Relaxed structures: F-43m GaP(110) on P4/nmm WO3(001)

4 cells of GaP(110) on 3 of WO3(001), with [1-10] along [110]; the film is strained by +3.5% and −2.4% in the plane and −0.8% along its normal. The learned potential PET-MAD placed the film on the substrate, for up to three pairs of terminations. DFT then relaxed up to 6 Å on each side of the interface, with the rest of the substrate held and the rest of the film rigid, and the same atoms of each slab alone.

The interface (40 Ga, 108 O, 40 P and 36 W atoms), relaxed in r2SCAN+rVV10:
224
Lattice="5.3025 5.3025 0 -10.6049 5.3025 0 0 0 56" pbc="T T F"
O 0 2.65 6.826
O -5.303 7.953 6.826
O 0 7.953 6.826
W -5.297 2.653 8.511
W 0.006 2.653 8.511
W -5.297 7.955 8.511
O -1.353 1.298 8.787
O -6.662 3.998 8.776
O -3.957 4.006 8.776
O -1.36 3.998 8.776
O 1.346 4.006 8.776
O 3.942 3.998 8.776
O -9.254 6.601 8.786
O -6.656 6.601 8.787
O -3.952 6.601 8.786
O -1.353 6.601 8.787
O 1.351 6.601 8.786
O -3.957 9.309 8.776
W -7.949 5.304 9.202
W -2.647 5.304 9.202
W 2.656 5.304 9.202
O -5.305 2.655 10.834
O -0.003 2.655 10.834
O -5.305 7.958 10.834
O -7.952 5.3 10.919
O -2.65 5.3 10.919
O 2.653 5.3 10.919
W -5.302 2.651 12.588
W 0 2.651 12.588
W -5.302 7.954 12.588
O -1.326 1.326 12.845
O 1.326 1.326 12.845
O -6.628 3.977 12.845
O -3.977 3.977 12.845
O -1.326 3.977 12.845
O 1.326 3.977 12.845
O 3.977 3.977 12.845
O -6.628 6.628 12.845
O -3.977 6.628 12.845
O -1.326 6.628 12.845
O 1.326 6.628 12.845
O -3.977 9.279 12.845
W -7.954 5.303 13.101
W -2.651 5.303 13.101
W 2.651 5.303 13.101
O -5.302 2.651 14.755
O 0 2.651 14.755
O -5.302 7.954 14.755
O -7.954 5.303 14.854
O -2.651 5.303 14.854
O 2.651 5.303 14.854
W -5.302 2.651 16.508
W 0 2.651 16.508
W -5.302 7.954 16.508
O -1.326 1.326 16.765
O 1.326 1.326 16.765
O -6.628 3.977 16.765
O -3.977 3.977 16.765
O -1.326 3.977 16.765
O 1.326 3.977 16.765
O 3.977 3.977 16.765
O -6.628 6.628 16.765
O -3.977 6.628 16.765
O -1.326 6.628 16.765
O 1.326 6.628 16.765
O -3.977 9.279 16.765
W -7.954 5.303 17.022
W -2.651 5.303 17.022
W 2.651 5.303 17.022
O -5.302 2.651 18.676
O 0 2.651 18.676
O -5.302 7.954 18.676
O -7.954 5.303 18.775
O -2.651 5.303 18.775
O 2.651 5.303 18.775
W -5.302 2.651 20.429
W 0 2.651 20.429
W -5.302 7.954 20.429
O -1.326 1.326 20.685
O 1.326 1.326 20.685
O -6.628 3.977 20.685
O -3.977 3.977 20.685
O -1.326 3.977 20.685
O 1.326 3.977 20.685
O 3.977 3.977 20.685
O -6.628 6.628 20.685
O -3.977 6.628 20.685
O -1.326 6.628 20.685
O 1.326 6.628 20.685
O -3.977 9.279 20.685
W -7.954 5.303 20.942
W -2.651 5.303 20.942
W 2.651 5.303 20.942
O -5.302 2.651 22.596
O 0 2.651 22.596
O -5.302 7.954 22.596
O -7.954 5.303 22.695
O -2.651 5.303 22.695
O 2.651 5.303 22.695
W -5.302 2.651 24.349
W 0 2.651 24.349
W -5.302 7.954 24.349
O -1.326 1.326 24.606
O 1.326 1.326 24.606
O -6.628 3.977 24.606
O -3.977 3.977 24.606
O -1.326 3.977 24.606
O 1.326 3.977 24.606
O 3.977 3.977 24.606
O -6.628 6.628 24.606
O -3.977 6.628 24.606
O -1.326 6.628 24.606
O 1.326 6.628 24.606
O -3.977 9.279 24.606
W -7.949 5.302 24.81
W -2.656 5.296 24.89
W 2.641 5.299 24.853
O 0.088 2.812 26.524
O -5.34 7.826 26.463
O -5.193 2.778 26.566
O 2.588 5.3 26.636
O -7.951 5.27 26.662
O -2.665 5.274 26.667
W -0.013 2.716 28.233
W -5.357 7.898 28.175
W -5.247 2.691 28.28
O -1.331 1.428 28.397
O -6.611 9.253 28.386
O -4.042 6.599 28.532
O -1.299 6.71 28.497
O -4.015 9.188 28.487
O 1.253 1.327 28.633
W -8.023 5.277 28.619
O -6.706 6.627 28.62
O -6.597 3.984 28.743
O -1.274 4.049 28.71
W 2.695 5.3 28.725
O 1.327 6.654 28.694
O -3.95 3.98 28.845
O 1.347 3.955 28.794
W -2.634 5.38 28.848
O 3.166 5.286 30.423
O -8.246 5.124 30.523
O -2.639 5.802 30.584
P -5.543 7.077 31.605
P -1.684 3.016 31.748
P -7.969 4.224 31.83
P 0.775 5.813 31.864
Ga -3.241 7.109 31.893
Ga 3.057 6.117 32.158
Ga 0.445 3.601 32.311
Ga -5.799 4.912 32.289
P 1.813 2.306 33.707
P 4.4 4.956 33.721
Ga -9.181 5.285 33.701
Ga -6.449 7.936 33.663
Ga -2.443 3.958 33.754
P -4.771 3.639 33.887
P -2.253 6.316 33.863
Ga 0.051 6.628 33.865
P -1.51 2.985 35.703
Ga 0.822 3.295 35.683
P -8.188 4.324 35.657
Ga -5.854 4.668 35.73
P 1.125 5.637 35.721
Ga 3.464 5.952 35.68
P -5.559 6.99 35.672
Ga -3.243 7.302 35.73
P 1.779 2.33 37.603
P -4.849 3.656 37.603
Ga -2.522 3.98 37.603
P 4.43 4.981 37.603
Ga -9.15 5.305 37.603
P -2.198 6.307 37.603
Ga 0.129 6.631 37.603
Ga -6.499 7.957 37.603
P -1.535 2.993 39.51
Ga 0.792 3.317 39.509
P -8.163 4.319 39.51
Ga -5.836 4.643 39.509
P 1.116 5.644 39.51
Ga 3.443 5.968 39.509
P -5.512 6.97 39.51
Ga -3.185 7.294 39.509
P 1.779 2.33 41.416
P -4.849 3.656 41.416
Ga -2.522 3.98 41.416
P 4.43 4.981 41.416
Ga -9.15 5.305 41.416
P -2.198 6.307 41.416
Ga 0.129 6.631 41.416
Ga -6.499 7.957 41.416
P -1.535 2.993 43.323
Ga 0.792 3.317 43.323
P -8.163 4.319 43.323
Ga -5.836 4.643 43.323
P 1.116 5.644 43.323
Ga 3.443 5.968 43.323
P -5.512 6.97 43.323
Ga -3.185 7.294 43.323
P 1.762 2.346 45.241
P -4.866 3.671 45.241
Ga -2.531 3.989 45.206
P 4.413 4.997 45.241
Ga -9.159 5.315 45.206
P -2.215 6.323 45.241
Ga 0.12 6.641 45.206
Ga -6.508 7.966 45.206
P -1.534 2.989 47.121
P -8.162 4.314 47.121
P 1.117 5.64 47.121
P -5.511 6.965 47.121
Ga 0.791 3.316 47.203
Ga -5.837 4.641 47.203
Ga 3.442 5.967 47.203
Ga -3.186 7.293 47.203
Ga -2.798 4.249 48.61
Ga -9.426 5.575 48.61
Ga -0.147 6.9 48.61
Ga -6.775 8.226 48.61
P 1.675 2.427 49.222
P -4.953 3.753 49.222
P 4.326 5.079 49.222
P -2.302 6.404 49.222

The strained slab of F-43m GaP(110) alone (40 Ga and 40 P atoms), relaxed in r2SCAN+rVV10:
80
Lattice="5.3025 5.3025 0 -10.6049 5.3025 0 0 0 30.72" pbc="T T F"
P -1.634 3.101 6.602
P -8.262 4.428 6.602
P 1.018 5.752 6.6
P -5.61 7.077 6.601
Ga 0.52 3.598 7.213
Ga -6.109 4.922 7.214
Ga 3.173 6.249 7.214
Ga -3.455 7.576 7.213
Ga -2.518 3.99 8.622
Ga -9.146 5.318 8.623
Ga 0.134 6.642 8.621
Ga -6.495 7.968 8.622
P 1.785 2.339 8.703
P -4.843 3.664 8.703
P 4.436 4.989 8.703
P -2.192 6.314 8.703
P -1.546 3.019 10.584
Ga 0.788 3.338 10.619
P -8.174 4.345 10.583
Ga -5.84 4.664 10.62
P 1.105 5.671 10.583
Ga 3.44 5.989 10.619
P -5.523 6.997 10.584
Ga -3.188 7.315 10.619
P 1.784 2.341 12.501
P -4.844 3.667 12.501
Ga -2.517 3.991 12.501
P 4.435 4.992 12.501
Ga -9.145 5.316 12.501
P -2.193 6.318 12.501
Ga 0.134 6.642 12.501
Ga -6.494 7.968 12.501
P -1.53 3.004 14.408
Ga 0.797 3.328 14.408
P -8.158 4.33 14.408
Ga -5.831 4.654 14.408
P 1.121 5.655 14.408
Ga 3.449 5.979 14.408
P -5.507 6.981 14.408
Ga -3.18 7.305 14.408
P 1.784 2.341 16.315
P -4.844 3.667 16.315
Ga -2.517 3.991 16.315
P 4.435 4.992 16.315
Ga -9.145 5.316 16.315
P -2.193 6.318 16.315
Ga 0.134 6.642 16.315
Ga -6.494 7.968 16.315
P -1.53 3.004 18.221
Ga 0.797 3.328 18.221
P -8.158 4.33 18.221
Ga -5.831 4.654 18.221
P 1.121 5.655 18.221
Ga 3.449 5.979 18.221
P -5.507 6.981 18.221
Ga -3.18 7.305 18.221
P 1.767 2.357 20.139
P -4.861 3.683 20.139
Ga -2.525 4 20.104
P 4.419 5.008 20.139
Ga -9.153 5.326 20.104
P -2.209 6.334 20.139
Ga 0.126 6.652 20.104
Ga -6.502 7.977 20.104
P -1.529 3 22.02
P -8.157 4.325 22.02
P 1.123 5.651 22.02
P -5.505 6.976 22.02
Ga 0.796 3.327 22.101
Ga -5.832 4.652 22.101
Ga 3.448 5.978 22.101
Ga -3.18 7.304 22.101
Ga -2.793 4.26 23.508
Ga -9.421 5.586 23.508
Ga -0.141 6.911 23.508
Ga -6.769 8.237 23.508
P 1.681 2.438 24.12
P -4.948 3.764 24.12
P 4.332 5.09 24.12
P -2.296 6.415 24.12
